Relaxed structures from a DFT study of an adlayer of CH3O on Al-terminated θ-CuAl2(001)

They can include metastable forms and reference structures, such as a clean host or a free molecule. Learned potentials proposed many of the starting structures, and made any amorphous part.

A slab (Al64C6Cu24H18O6), relaxed in rev-vdW-DF2 with the first 48 atoms held:
118
Lattice="12.0884 0 0 0 12.0884 0 0 0 25" pbc="T T F"
Al 3.979 0.957 6
Al 10.023 0.957 6
Al 0.957 2.065 6
Al 7.001 2.065 6
Al 5.088 3.979 6
Al 11.132 3.979 6
Al 2.065 5.088 6
Al 8.11 5.088 6
Al 3.979 7.001 6
Al 10.023 7.001 6
Al 0.957 8.11 6
Al 7.001 8.11 6
Al 5.088 10.023 6
Al 11.132 10.023 6
Al 2.065 11.132 6
Al 8.11 11.132 6
Cu 0 0 7.218
Cu 6.044 0 7.218
Cu 3.022 3.022 7.218
Cu 9.066 3.022 7.218
Cu 0 6.044 7.218
Cu 6.044 6.044 7.218
Cu 3.022 9.066 7.218
Cu 9.066 9.066 7.218
Al 2.065 0.957 8.435
Al 8.11 0.957 8.435
Al 5.088 2.065 8.435
Al 11.132 2.065 8.435
Al 0.957 3.979 8.435
Al 7.001 3.979 8.435
Al 3.979 5.088 8.435
Al 10.023 5.088 8.435
Al 2.065 7.001 8.435
Al 8.11 7.001 8.435
Al 5.088 8.11 8.435
Al 11.132 8.11 8.435
Al 0.957 10.023 8.435
Al 7.001 10.023 8.435
Al 3.979 11.132 8.435
Al 10.023 11.132 8.435
Cu 0 0 9.653
Cu 6.044 0 9.653
Cu 3.022 3.022 9.653
Cu 9.066 3.022 9.653
Cu 0 6.044 9.653
Cu 6.044 6.044 9.653
Cu 3.022 9.066 9.653
Cu 9.066 9.066 9.653
Al 10.016 0.939 10.74
Al 5.147 3.963 10.728
Al 10 6.966 10.745
Al 0.901 8.137 10.743
Al 5.149 9.987 10.742
Al 3.941 0.946 10.792
Al 7.003 2.094 10.795
Al 8.114 5.1 10.774
Al 3.958 6.972 10.826
Al 7.027 8.111 10.839
Al 11.131 10.002 10.811
Al 8.104 11.138 10.797
Al 2.094 11.162 10.777
Al 0.949 2.058 10.866
Al 11.149 3.949 10.887
Al 2.025 5.03 10.911
Cu 2.992 3.016 12.136
Cu 9.043 3.067 12.115
Cu 0.011 6.001 12.092
Cu 3.029 9.046 12.147
Cu 9.084 9.063 12.126
Cu 6.013 0.085 12.15
Cu 6.066 6.082 12.163
Cu 0.083 12.023 12.166
Al 5.188 2.267 12.917
Al 0.897 9.885 12.948
Al 3.911 11.181 12.915
Al 8.179 0.919 13.007
Al 10.986 1.903 13.024
Al 4.01 5.061 12.963
Al 2.036 6.988 12.959
Al 5.237 8.294 13.02
Al 9.967 11.193 13.003
Al 8.272 6.913 13.096
Al 10.926 7.839 13.153
Al 7.062 10.141 13.166
Al 7.328 4.305 13.271
Al 1.851 1.238 13.403
Al 10.19 4.978 13.374
Al 0.733 3.788 13.47
O 3.001 0.025 14.287
O 6.163 3.204 14.283
O 2.964 5.966 14.267
O 12.022 8.91 14.282
O 11.513 4.52 14.738
O 1.486 2.458 14.814
H 0.109 6.379 15.428
H 6.759 1.638 15.549
H 4.38 6.965 15.457
H 10.944 10.282 15.461
H 4.697 12.042 15.506
C 3.632 0.232 15.567
C 6.454 2.697 15.601
C 3.432 6.409 15.554
C 11.658 9.445 15.569
H 11.738 2.081 15.758
C 11.818 5.412 15.813
H 3.548 1.29 15.855
C 0.736 2.045 15.967
H 7.273 3.283 16.044
H 2.674 7.065 16.009
H 0.477 9.808 16.077
H 1.001 1.011 16.245
H 5.556 2.792 16.231
H 3.587 5.528 16.197
H 11.191 8.651 16.171
H 3.137 11.69 16.322
H 10.912 5.598 16.413
H 0.503 4.965 16.459
H 0.965 2.709 16.815

A slab (Al64C6Cu24H18O6), relaxed in rev-vdW-DF2 with the first 48 atoms held:
118
Lattice="12.0884 0 0 0 12.0884 0 0 0 25" pbc="T T F"
Al 3.979 0.957 6
Al 10.023 0.957 6
Al 0.957 2.065 6
Al 7.001 2.065 6
Al 5.088 3.979 6
Al 11.132 3.979 6
Al 2.065 5.088 6
Al 8.11 5.088 6
Al 3.979 7.001 6
Al 10.023 7.001 6
Al 0.957 8.11 6
Al 7.001 8.11 6
Al 5.088 10.023 6
Al 11.132 10.023 6
Al 2.065 11.132 6
Al 8.11 11.132 6
Cu 0 0 7.218
Cu 6.044 0 7.218
Cu 3.022 3.022 7.218
Cu 9.066 3.022 7.218
Cu 0 6.044 7.218
Cu 6.044 6.044 7.218
Cu 3.022 9.066 7.218
Cu 9.066 9.066 7.218
Al 2.065 0.957 8.435
Al 8.11 0.957 8.435
Al 5.088 2.065 8.435
Al 11.132 2.065 8.435
Al 0.957 3.979 8.435
Al 7.001 3.979 8.435
Al 3.979 5.088 8.435
Al 10.023 5.088 8.435
Al 2.065 7.001 8.435
Al 8.11 7.001 8.435
Al 5.088 8.11 8.435
Al 11.132 8.11 8.435
Al 0.957 10.023 8.435
Al 7.001 10.023 8.435
Al 3.979 11.132 8.435
Al 10.023 11.132 8.435
Cu 0 0 9.653
Cu 6.044 0 9.653
Cu 3.022 3.022 9.653
Cu 9.066 3.022 9.653
Cu 0 6.044 9.653
Cu 6.044 6.044 9.653
Cu 3.022 9.066 9.653
Cu 9.066 9.066 9.653
Al 3.926 0.943 10.733
Al 8.171 5.111 10.746
Al 3.926 6.987 10.733
Al 8.17 11.155 10.746
Al 10.026 0.95 10.795
Al 0.959 2.096 10.764
Al 6.936 2.106 10.789
Al 2.037 5.104 10.811
Al 10.027 6.995 10.796
Al 0.959 8.14 10.764
Al 6.936 8.15 10.789
Al 2.037 11.149 10.81
Al 5.057 3.994 10.873
Al 11.133 3.998 10.852
Al 5.057 10.038 10.874
Al 11.133 10.043 10.852
Cu 0.003 6.034 12.047
Cu 0.003 12.079 12.047
Cu 9.113 3.038 12.218
Cu 2.997 3.134 12.153
Cu 6.026 6.029 12.169
Cu 9.115 9.081 12.219
Cu 2.996 9.178 12.152
Cu 6.027 12.072 12.17
Al 8.224 0.808 12.88
Al 11.321 2.096 12.94
Al 8.224 6.853 12.88
Al 11.323 8.141 12.94
Al 6.968 3.902 12.957
Al 3.723 5.353 13.03
Al 6.972 9.946 12.958
Al 3.722 11.396 13.03
Al 4.872 1.922 13.109
Al 4.873 7.97 13.108
Al 1.85 1.231 13.272
Al 0.98 4.126 13.324
Al 1.85 7.275 13.272
Al 0.981 10.172 13.325
Al 10.404 4.862 13.424
Al 10.405 10.906 13.425
O 5.984 2.926 14.26
O 9.18 6.003 14.286
O 5.988 8.968 14.26
O 9.18 12.047 14.286
O 11.732 4.638 14.767
O 11.734 10.684 14.767
H 8.948 1.602 15.549
H 4.685 4.044 15.475
H 8.959 7.654 15.544
H 4.835 10.248 15.464
C 9.335 0.571 15.582
C 5.602 3.434 15.551
C 9.342 6.621 15.579
C 5.615 9.472 15.555
H 11.799 2.849 15.849
H 10.399 0.596 15.858
H 10.408 6.644 15.85
H 11.81 8.897 15.852
C 11.596 3.927 16.002
H 6.416 4.058 15.95
H 6.502 9.906 16.042
C 11.6 9.974 16.003
H 5.423 2.586 16.23
H 5.232 8.641 16.167
H 8.777 6.046 16.331
H 8.768 12.079 16.328
H 10.575 4.041 16.403
H 10.578 10.082 16.402
H 0.227 4.327 16.733
H 0.228 10.38 16.735

A slab (Al64C8Cu24H24O8), relaxed in rev-vdW-DF2 with the first 48 atoms held:
128
Lattice="12.0884 0 0 0 12.0884 0 0 0 25" pbc="T T F"
Al 3.979 0.957 6
Al 10.023 0.957 6
Al 0.957 2.065 6
Al 7.001 2.065 6
Al 5.088 3.979 6
Al 11.132 3.979 6
Al 2.065 5.088 6
Al 8.11 5.088 6
Al 3.979 7.001 6
Al 10.023 7.001 6
Al 0.957 8.11 6
Al 7.001 8.11 6
Al 5.088 10.023 6
Al 11.132 10.023 6
Al 2.065 11.132 6
Al 8.11 11.132 6
Cu 0 0 7.218
Cu 6.044 0 7.218
Cu 3.022 3.022 7.218
Cu 9.066 3.022 7.218
Cu 0 6.044 7.218
Cu 6.044 6.044 7.218
Cu 3.022 9.066 7.218
Cu 9.066 9.066 7.218
Al 2.065 0.957 8.435
Al 8.11 0.957 8.435
Al 5.088 2.065 8.435
Al 11.132 2.065 8.435
Al 0.957 3.979 8.435
Al 7.001 3.979 8.435
Al 3.979 5.088 8.435
Al 10.023 5.088 8.435
Al 2.065 7.001 8.435
Al 8.11 7.001 8.435
Al 5.088 8.11 8.435
Al 11.132 8.11 8.435
Al 0.957 10.023 8.435
Al 7.001 10.023 8.435
Al 3.979 11.132 8.435
Al 10.023 11.132 8.435
Cu 0 0 9.653
Cu 6.044 0 9.653
Cu 3.022 3.022 9.653
Cu 9.066 3.022 9.653
Cu 0 6.044 9.653
Cu 6.044 6.044 9.653
Cu 3.022 9.066 9.653
Cu 9.066 9.066 9.653
Al 3.92 0.906 10.685
Al 8.151 5.082 10.729
Al 3.931 6.981 10.725
Al 0.945 8.182 10.736
Al 11.14 10.02 10.712
Al 10.059 0.957 10.827
Al 0.933 2.113 10.791
Al 6.918 2.105 10.753
Al 11.111 4.059 10.848
Al 10.017 6.997 10.78
Al 6.956 8.08 10.829
Al 5.083 9.998 10.813
Al 8.179 11.146 10.778
Al 5.017 4.002 10.913
Al 2.016 11.146 10.864
Al 2.013 5.08 10.976
Cu 2.932 3.054 12.111
Cu 12.086 6.178 12.052
Cu 2.983 9.206 12.113
Cu 6.102 12.058 12.126
Cu 0.055 0.05 12.173
Cu 9.061 3.018 12.166
Cu 6.046 6.001 12.24
Cu 9.02 8.961 12.179
Al 8.243 0.835 12.916
Al 11.331 2.263 12.909
Al 8.405 6.63 12.934
Al 6.861 9.862 12.923
Al 6.909 3.833 12.961
Al 11.325 8.305 12.999
Al 3.892 11.33 12.989
Al 4.822 1.849 13.065
Al 2.001 7.202 13.061
Al 10.281 10.86 13.124
Al 3.805 5.202 13.22
Al 4.699 7.841 13.202
Al 2.033 1.068 13.373
Al 1.065 10.239 13.502
Al 10.921 4.783 13.59
Al 1.441 3.703 14.1
O 5.826 8.953 14.239
O 9.203 11.927 14.233
O 5.837 2.898 14.269
O 9.475 5.751 14.314
O 2.95 4.585 14.83
O 1.72 2.064 14.988
O 0.067 4.653 15.062
O 1.335 10.585 15.225
H 7.357 1.971 15.375
C 9.595 0.281 15.546
H 9.778 1.369 15.54
C 6.347 2.39 15.514
H 7.859 5.132 15.492
H 6.696 7.566 15.544
C 6.327 8.607 15.541
C 8.912 5.443 15.602
H 3.35 10.349 15.726
H 1.238 6.249 15.765
H 7.157 9.281 15.808
H 10.52 11.854 15.848
H 5.679 1.6 15.893
H 11.565 6.472 15.91
C 0.29 5.735 15.993
H 2.317 8.92 16.027
C 2.33 10.031 16.042
H 12.058 2.013 16.127
C 3.501 4.396 16.134
H 9.477 4.623 16.072
H 0.985 0.526 16.175
C 1.003 1.625 16.154
H 6.397 3.211 16.246
H 4.403 5.021 16.242
H 8.96 6.334 16.25
H 8.792 0.043 16.262
H 3.769 3.339 16.287
H 5.516 8.713 16.279
H 2.772 4.695 16.904
H 0.319 5.335 17.019
H 1.506 2.015 17.054
H 2.187 10.359 17.089

A slab (Al64C8Cu24H24O8), relaxed in rev-vdW-DF2 with the first 48 atoms held:
128
Lattice="12.0884 0 0 0 12.0884 0 0 0 25" pbc="T T F"
Al 3.979 0.957 6
Al 10.023 0.957 6
Al 0.957 2.065 6
Al 7.001 2.065 6
Al 5.088 3.979 6
Al 11.132 3.979 6
Al 2.065 5.088 6
Al 8.11 5.088 6
Al 3.979 7.001 6
Al 10.023 7.001 6
Al 0.957 8.11 6
Al 7.001 8.11 6
Al 5.088 10.023 6
Al 11.132 10.023 6
Al 2.065 11.132 6
Al 8.11 11.132 6
Cu 0 0 7.218
Cu 6.044 0 7.218
Cu 3.022 3.022 7.218
Cu 9.066 3.022 7.218
Cu 0 6.044 7.218
Cu 6.044 6.044 7.218
Cu 3.022 9.066 7.218
Cu 9.066 9.066 7.218
Al 2.065 0.957 8.435
Al 8.11 0.957 8.435
Al 5.088 2.065 8.435
Al 11.132 2.065 8.435
Al 0.957 3.979 8.435
Al 7.001 3.979 8.435
Al 3.979 5.088 8.435
Al 10.023 5.088 8.435
Al 2.065 7.001 8.435
Al 8.11 7.001 8.435
Al 5.088 8.11 8.435
Al 11.132 8.11 8.435
Al 0.957 10.023 8.435
Al 7.001 10.023 8.435
Al 3.979 11.132 8.435
Al 10.023 11.132 8.435
Cu 0 0 9.653
Cu 6.044 0 9.653
Cu 3.022 3.022 9.653
Cu 9.066 3.022 9.653
Cu 0 6.044 9.653
Cu 6.044 6.044 9.653
Cu 3.022 9.066 9.653
Cu 9.066 9.066 9.653
Al 3.922 0.908 10.688
Al 8.153 5.083 10.726
Al 3.93 6.98 10.724
Al 0.945 8.182 10.736
Al 11.139 10.021 10.713
Al 10.059 0.957 10.825
Al 0.934 2.112 10.793
Al 6.918 2.106 10.752
Al 11.112 4.058 10.847
Al 10.018 6.998 10.78
Al 6.956 8.081 10.828
Al 5.082 9.999 10.814
Al 8.178 11.145 10.777
Al 5.016 4.002 10.912
Al 2.017 11.147 10.864
Al 2.012 5.078 10.978
Cu 2.936 3.052 12.113
Cu 12.086 6.177 12.053
Cu 2.982 9.207 12.113
Cu 6.102 12.059 12.127
Cu 0.054 0.05 12.173
Cu 9.061 3.019 12.165
Cu 6.043 6.005 12.237
Cu 9.019 8.962 12.18
Al 8.245 0.834 12.912
Al 11.33 2.263 12.907
Al 8.403 6.63 12.933
Al 6.86 9.863 12.924
Al 6.909 3.838 12.953
Al 11.325 8.305 13
Al 3.893 11.331 12.99
Al 4.827 1.852 13.074
Al 1.999 7.203 13.062
Al 10.281 10.86 13.126
Al 3.802 5.203 13.222
Al 4.698 7.843 13.202
Al 2.033 1.066 13.372
Al 1.065 10.239 13.502
Al 10.916 4.783 13.59
Al 1.437 3.702 14.097
O 5.827 8.952 14.239
O 9.198 11.926 14.234
O 5.861 2.895 14.27
O 9.471 5.753 14.314
O 2.944 4.585 14.831
O 1.715 2.063 14.984
O 0.063 4.65 15.062
O 1.335 10.585 15.225
H 7.505 2.261 15.399
C 9.595 0.294 15.541
H 9.836 1.37 15.51
C 6.414 2.383 15.497
H 7.86 5.116 15.492
C 6.327 8.6 15.541
C 8.907 5.449 15.603
H 6.632 7.54 15.558
H 5.963 1.406 15.733
H 3.351 10.372 15.731
H 1.24 6.238 15.773
H 7.2 9.227 15.782
H 11.568 6.47 15.915
H 10.487 11.828 15.87
C 0.289 5.729 15.996
H 2.336 8.928 16.022
C 2.334 10.039 16.043
C 3.503 4.37 16.127
H 9.486 4.647 16.086
H 0.963 0.525 16.162
C 1.008 1.624 16.157
H 12.073 2.038 16.154
H 4.404 4.995 16.245
H 8.934 6.349 16.239
H 8.77 0.117 16.251
H 6.203 3.091 16.313
H 3.775 3.309 16.256
H 5.536 8.768 16.288
H 2.777 4.65 16.907
H 0.314 5.325 17.022
H 1.537 1.986 17.053
H 2.183 10.361 17.09

A slab (Al64C8Cu24H24O8), relaxed in rev-vdW-DF2 with the first 48 atoms held:
128
Lattice="12.0884 0 0 0 12.0884 0 0 0 25" pbc="T T F"
Al 3.979 0.957 6
Al 10.023 0.957 6
Al 0.957 2.065 6
Al 7.001 2.065 6
Al 5.088 3.979 6
Al 11.132 3.979 6
Al 2.065 5.088 6
Al 8.11 5.088 6
Al 3.979 7.001 6
Al 10.023 7.001 6
Al 0.957 8.11 6
Al 7.001 8.11 6
Al 5.088 10.023 6
Al 11.132 10.023 6
Al 2.065 11.132 6
Al 8.11 11.132 6
Cu 0 0 7.218
Cu 6.044 0 7.218
Cu 3.022 3.022 7.218
Cu 9.066 3.022 7.218
Cu 0 6.044 7.218
Cu 6.044 6.044 7.218
Cu 3.022 9.066 7.218
Cu 9.066 9.066 7.218
Al 2.065 0.957 8.435
Al 8.11 0.957 8.435
Al 5.088 2.065 8.435
Al 11.132 2.065 8.435
Al 0.957 3.979 8.435
Al 7.001 3.979 8.435
Al 3.979 5.088 8.435
Al 10.023 5.088 8.435
Al 2.065 7.001 8.435
Al 8.11 7.001 8.435
Al 5.088 8.11 8.435
Al 11.132 8.11 8.435
Al 0.957 10.023 8.435
Al 7.001 10.023 8.435
Al 3.979 11.132 8.435
Al 10.023 11.132 8.435
Cu 0 0 9.653
Cu 6.044 0 9.653
Cu 3.022 3.022 9.653
Cu 9.066 3.022 9.653
Cu 0 6.044 9.653
Cu 6.044 6.044 9.653
Cu 3.022 9.066 9.653
Cu 9.066 9.066 9.653
Al 3.908 6.936 10.707
Al 9.985 6.982 10.739
Al 5.138 9.927 10.721
Al 3.966 0.952 10.795
Al 10.052 0.954 10.787
Al 0.98 2.062 10.812
Al 6.982 2.118 10.762
Al 5.073 4.011 10.843
Al 11.171 3.987 10.803
Al 0.897 8.132 10.753
Al 11.103 10.008 10.802
Al 2.078 11.172 10.777
Al 8.136 11.172 10.768
Al 8.104 5.049 10.857
Al 6.983 8.053 10.853
Al 2.006 4.976 11.006
Cu 9.13 3.049 12.064
Cu 12.068 6.024 12.102
Cu 2.989 9.095 12.087
Cu 9.024 9.075 12.137
Cu 6.053 0.048 12.16
Cu 3.022 2.954 12.17
Cu 0.058 12.063 12.187
Cu 6.087 5.909 12.284
Al 3.927 11.184 12.844
Al 11.28 2.201 12.889
Al 5.289 2.287 12.924
Al 0.784 9.845 12.906
Al 6.831 9.922 12.921
Al 8.221 0.953 12.995
Al 8.282 6.89 12.999
Al 2.075 7.018 12.961
Al 9.951 11.186 13.048
Al 4.747 7.766 13.189
Al 3.832 5.083 13.267
Al 10.793 7.686 13.273
Al 1.868 1.147 13.432
Al 7.594 4.202 13.511
Al 10.512 4.727 13.696
Al 1.236 3.778 14.029
O 5.82 8.946 14.229
O 11.929 8.858 14.254
O 3.043 12.008 14.258
O 6.282 3.131 14.367
O 2.772 4.586 14.832
O 8.941 4.394 14.863
O 1.504 2.125 15.022
O 11.935 4.604 15.056
H 6.033 1.431 15.562
C 6.543 2.406 15.591
H 6.887 7.716 15.552
C 6.309 8.657 15.551
C 11.709 9.35 15.587
H 11.562 10.443 15.571
H 4.527 11.576 15.649
C 3.474 11.901 15.62
H 11.636 1.782 15.686
H 7.624 2.232 15.71
H 1.003 6.2 15.773
H 6.962 9.478 15.885
C 0.595 1.684 16.034
C 0.084 5.642 16.022
H 8.909 6.121 16.043
H 11.328 6.35 16.027
H 10.808 8.88 16.011
H 3.378 0.789 16.118
H 3.737 3.22 16.087
C 3.31 4.238 16.106
C 8.756 5.028 16.134
H 2.856 11.155 16.148
H 5.455 8.564 16.24
H 0.493 9.103 16.215
H 0.785 0.626 16.277
H 6.166 2.991 16.445
H 4.101 4.958 16.375
H 7.733 4.849 16.502
H 0.729 2.294 16.943
H 2.523 4.273 16.877
H 9.475 4.614 16.858
H 0.183 5.2 17.029

A slab (Al64C8Cu24H24O8), relaxed in rev-vdW-DF2 with the first 48 atoms held:
128
Lattice="12.0884 0 0 0 12.0884 0 0 0 25" pbc="T T F"
Al 3.979 0.957 6
Al 10.023 0.957 6
Al 0.957 2.065 6
Al 7.001 2.065 6
Al 5.088 3.979 6
Al 11.132 3.979 6
Al 2.065 5.088 6
Al 8.11 5.088 6
Al 3.979 7.001 6
Al 10.023 7.001 6
Al 0.957 8.11 6
Al 7.001 8.11 6
Al 5.088 10.023 6
Al 11.132 10.023 6
Al 2.065 11.132 6
Al 8.11 11.132 6
Cu 0 0 7.218
Cu 6.044 0 7.218
Cu 3.022 3.022 7.218
Cu 9.066 3.022 7.218
Cu 0 6.044 7.218
Cu 6.044 6.044 7.218
Cu 3.022 9.066 7.218
Cu 9.066 9.066 7.218
Al 2.065 0.957 8.435
Al 8.11 0.957 8.435
Al 5.088 2.065 8.435
Al 11.132 2.065 8.435
Al 0.957 3.979 8.435
Al 7.001 3.979 8.435
Al 3.979 5.088 8.435
Al 10.023 5.088 8.435
Al 2.065 7.001 8.435
Al 8.11 7.001 8.435
Al 5.088 8.11 8.435
Al 11.132 8.11 8.435
Al 0.957 10.023 8.435
Al 7.001 10.023 8.435
Al 3.979 11.132 8.435
Al 10.023 11.132 8.435
Cu 0 0 9.653
Cu 6.044 0 9.653
Cu 3.022 3.022 9.653
Cu 9.066 3.022 9.653
Cu 0 6.044 9.653
Cu 6.044 6.044 9.653
Cu 3.022 9.066 9.653
Cu 9.066 9.066 9.653
Al 6.951 2.138 10.695
Al 3.92 6.935 10.729
Al 10.002 6.969 10.716
Al 11.169 9.956 10.726
Al 3.937 0.948 10.777
Al 10.055 0.967 10.795
Al 0.988 2.076 10.824
Al 5.104 4.017 10.804
Al 11.155 3.989 10.822
Al 8.13 5.054 10.849
Al 0.939 8.081 10.822
Al 6.995 8.073 10.846
Al 5.119 9.946 10.768
Al 2.068 11.169 10.76
Al 8.152 11.181 10.76
Al 2.016 5.013 10.895
Cu 3.05 3.04 12.132
Cu 9.099 3.039 12.089
Cu 0.018 5.992 12.103
Cu 2.983 9.056 12.142
Cu 9.06 9.093 12.129
Cu 0.086 0.01 12.21
Cu 5.991 0.017 12.159
Cu 6.162 5.962 12.232
Al 8.088 0.995 12.893
Al 11.256 2.207 12.878
Al 5.239 2.254 12.874
Al 0.813 9.882 12.929
Al 6.895 9.963 12.91
Al 3.801 11.238 12.855
Al 10.047 11.151 12.928
Al 8.369 6.878 12.96
Al 3.979 5.122 13.11
Al 2.111 6.903 13.051
Al 4.898 7.882 13.101
Al 10.867 7.747 13.19
Al 1.857 1.374 13.454
Al 7.493 4.188 13.478
Al 0.992 4.024 13.622
Al 10.295 4.846 13.638
O 9.044 0.036 14.219
O 5.91 9.014 14.233
O 2.955 0.068 14.268
O 6.18 3.107 14.312
O 11.971 8.864 14.269
O 1.649 2.578 14.908
O 8.754 4.392 14.89
O 11.747 4.663 14.928
H 9.475 1.678 15.442
C 9.5 0.576 15.47
H 6.217 1.383 15.496
H 0.456 6.524 15.469
H 7.267 8.001 15.472
C 6.41 8.693 15.541
C 11.59 9.395 15.549
H 10.523 9.68 15.549
C 3.49 0.042 15.599
C 6.275 2.48 15.605
H 4.505 11.698 15.581
H 10.535 0.253 15.661
H 0.11 10.286 15.776
H 11.916 2.399 15.925
C 12.079 5.63 15.928
H 3.539 1.064 16.003
H 8.805 6.182 15.969
H 6.734 9.62 16.04
C 0.906 2.227 16.082
H 7.234 2.738 16.074
C 8.514 5.121 16.098
H 5.607 8.223 16.13
H 5.443 2.83 16.238
H 2.849 11.506 16.244
H 8.845 0.209 16.279
H 1.062 1.165 16.334
H 11.761 8.632 16.324
H 7.445 5.091 16.368
H 11.178 5.938 16.481
H 0.713 5.193 16.639
H 1.248 2.842 16.931
H 9.104 4.68 16.918

A slab (Al64C10Cu24H30O10), relaxed in rev-vdW-DF2 with the first 48 atoms held:
138
Lattice="12.0884 0 0 0 12.0884 0 0 0 25" pbc="T T F"
Al 3.979 0.957 6
Al 10.023 0.957 6
Al 0.957 2.065 6
Al 7.001 2.065 6
Al 5.088 3.979 6
Al 11.132 3.979 6
Al 2.065 5.088 6
Al 8.11 5.088 6
Al 3.979 7.001 6
Al 10.023 7.001 6
Al 0.957 8.11 6
Al 7.001 8.11 6
Al 5.088 10.023 6
Al 11.132 10.023 6
Al 2.065 11.132 6
Al 8.11 11.132 6
Cu 0 0 7.218
Cu 6.044 0 7.218
Cu 3.022 3.022 7.218
Cu 9.066 3.022 7.218
Cu 0 6.044 7.218
Cu 6.044 6.044 7.218
Cu 3.022 9.066 7.218
Cu 9.066 9.066 7.218
Al 2.065 0.957 8.435
Al 8.11 0.957 8.435
Al 5.088 2.065 8.435
Al 11.132 2.065 8.435
Al 0.957 3.979 8.435
Al 7.001 3.979 8.435
Al 3.979 5.088 8.435
Al 10.023 5.088 8.435
Al 2.065 7.001 8.435
Al 8.11 7.001 8.435
Al 5.088 8.11 8.435
Al 11.132 8.11 8.435
Al 0.957 10.023 8.435
Al 7.001 10.023 8.435
Al 3.979 11.132 8.435
Al 10.023 11.132 8.435
Cu 0 0 9.653
Cu 6.044 0 9.653
Cu 3.022 3.022 9.653
Cu 9.066 3.022 9.653
Cu 0 6.044 9.653
Cu 6.044 6.044 9.653
Cu 3.022 9.066 9.653
Cu 9.066 9.066 9.653
Al 3.941 0.927 10.735
Al 6.959 2.127 10.742
Al 0.931 8.136 10.748
Al 5.145 9.948 10.716
Al 8.156 11.162 10.749
Al 10.051 0.935 10.784
Al 0.943 2.085 10.79
Al 5.09 4.012 10.785
Al 11.132 4.042 10.844
Al 3.933 6.982 10.835
Al 10.018 6.979 10.765
Al 2.042 11.177 10.774
Al 2.005 5.048 10.915
Al 8.101 5.054 10.856
Al 6.981 8.036 10.857
Al 11.088 10.031 10.863
Cu 3.048 9.133 12.024
Cu 2.981 2.948 12.087
Cu 9.068 3.007 12.094
Cu 8.999 9.061 12.085
Cu 6.042 0.045 12.166
Cu 0.042 6.056 12.201
Cu 12.062 12.087 12.236
Cu 6.017 5.991 12.347
Al 8.262 0.824 12.846
Al 3.873 11.256 12.84
Al 5.207 2.276 12.87
Al 11.264 2.261 12.861
Al 6.814 9.904 12.877
Al 0.905 9.959 12.949
Al 3.754 5.079 13.001
Al 8.437 6.816 12.967
Al 10.977 8.032 13.329
Al 1.794 1.277 13.435
Al 1.75 7.482 13.356
Al 4.63 7.871 13.393
Al 10.21 10.707 13.426
Al 7.476 4.194 13.497
Al 10.303 4.784 13.678
Al 1.069 3.983 13.872
O 2.951 0.009 14.257
O 6.167 3.088 14.322
O 5.888 8.974 14.274
O 9.133 11.995 14.266
O 2.611 4.906 14.554
O 3.237 7.61 14.698
O 10.467 9.387 14.783
O 8.741 4.322 14.927
O 1.545 2.377 14.96
O 11.734 4.658 15.019
H 6.377 1.257 15.317
H 7.673 8.725 15.343
H 9.406 1.641 15.403
C 9.483 0.546 15.508
C 6.396 2.34 15.533
C 6.584 8.627 15.49
C 3.539 0.131 15.562
H 2.84 9.455 15.604
H 4.524 11.724 15.572
H 10.52 0.296 15.778
H 3.662 1.192 15.824
C 3.205 4.691 15.84
H 0.656 6.309 15.815
H 6.36 7.584 15.766
H 0.119 9.889 15.844
H 3.584 3.658 15.919
C 3.063 8.406 15.874
H 11.83 2.312 16.009
H 7.376 2.603 15.95
H 4.037 5.401 15.975
H 8.64 6.136 15.966
C 11.174 9.526 16.016
C 0.796 2.001 16.116
C 8.478 5.051 16.128
C 11.917 5.618 16.063
H 11.006 6.223 16.192
H 8.802 0.196 16.302
H 0.83 0.908 16.26
H 5.608 2.581 16.265
H 6.259 9.303 16.299
H 2.885 11.736 16.307
H 7.432 4.906 16.449
H 2.221 8.012 16.468
H 3.974 8.375 16.491
H 11.23 8.549 16.523
H 2.461 4.859 16.633
H 10.646 10.232 16.677
H 9.147 4.699 16.931
H 1.224 2.488 17.01
H 0.054 5.105 17.015
